Relaxed crystal structures

DyPdSb (P63mc), relaxed in r2SCAN:
{"group": "P6_3mc", "cell": {"a": 4.568, "c": 7.438}, "sites": [["Dy", "2a", 0, 0, 0], ["Pd", "2b", "1/3", "2/3", 0.1617], ["Sb", "2b", "1/3", "2/3", 0.7729]]}

YPtSb (P63mc), relaxed in r2SCAN:
{"group": "P6_3mc", "cell": {"a": 4.555, "c": 7.508}, "sites": [["Y", "2a", 0, 0, 0], ["Pt", "2b", "1/3", "2/3", 0.1651], ["Sb", "2b", "1/3", "2/3", 0.7707]]}

ZrPdSb (P63mc), relaxed in r2SCAN:
{"group": "P6_3mc", "cell": {"a": 4.585, "c": 6.621}, "sites": [["Zr", "2a", 0, 0, 0], ["Pd", "2b", "1/3", "2/3", 0.1681], ["Sb", "2b", "1/3", "2/3", 0.7539]]}

ZrRhSb (P63mc), relaxed in r2SCAN:
{"group": "P6_3mc", "cell": {"a": 4.431, "c": 7.029}, "sites": [["Zr", "2a", 0, 0, 0], ["Rh", "2b", "1/3", "2/3", 0.1384], ["Sb", "2b", "1/3", "2/3", 0.7577]]}

HfRhSb (P63mc), relaxed in r2SCAN:
{"group": "P6_3mc", "cell": {"a": 4.404, "c": 6.997}, "sites": [["Hf", "2a", 0, 0, 0], ["Rh", "2b", "1/3", "2/3", 0.1353], ["Sb", "2b", "1/3", "2/3", 0.7568]]}

TiCuSb (P63/mmc), relaxed in r2SCAN:
{"group": "P6_3/mmc", "cell": {"a": 4.512, "c": 5.746}, "sites": [["Ti", "2a", 0, 0, 0], ["Cu", "2c", "1/3", "2/3", 0.25], ["Sb", "2d", "1/3", "2/3", 0.75]]}

NbRhSb (P63mc), relaxed in r2SCAN:
{"group": "P6_3mc", "cell": {"a": 4.518, "c": 6.068}, "sites": [["Nb", "2a", 0, 0, 0], ["Rh", "2b", "1/3", "2/3", 0.175], ["Sb", "2b", "1/3", "2/3", 0.745]]}

ThPtSb (P63mc), relaxed in r2SCAN:
{"group": "P6_3mc", "cell": {"a": 4.457, "c": 8.735}, "sites": [["Th", "2a", 0, 0, 0], ["Pt", "2b", "1/3", "2/3", 0.1864], ["Sb", "2b", "1/3", "2/3", 0.761]]}

ZrBeSb (P63/mmc), relaxed in r2SCAN:
{"group": "P6_3/mmc", "cell": {"a": 4.093, "c": 7.429}, "sites": [["Zr", "2a", 0, 0, 0], ["Be", "2c", "1/3", "2/3", 0.25], ["Sb", "2d", "1/3", "2/3", 0.75]]}

LiZrSb (P63/mmc), relaxed in r2SCAN:
{"group": "P6_3/mmc", "cell": {"a": 4.711, "c": 6.129}, "sites": [["Li", "2c", "1/3", "2/3", 0.25], ["Zr", "2a", 0, 0, 0], ["Sb", "2d", "1/3", "2/3", 0.75]]}

ZrRuSb (P63mc), relaxed in r2SCAN:
{"group": "P6_3mc", "cell": {"a": 4.45, "c": 6.893}, "sites": [["Zr", "2a", 0, 0, 0], ["Ru", "2b", "1/3", "2/3", 0.1527], ["Sb", "2b", "1/3", "2/3", 0.7608]]}
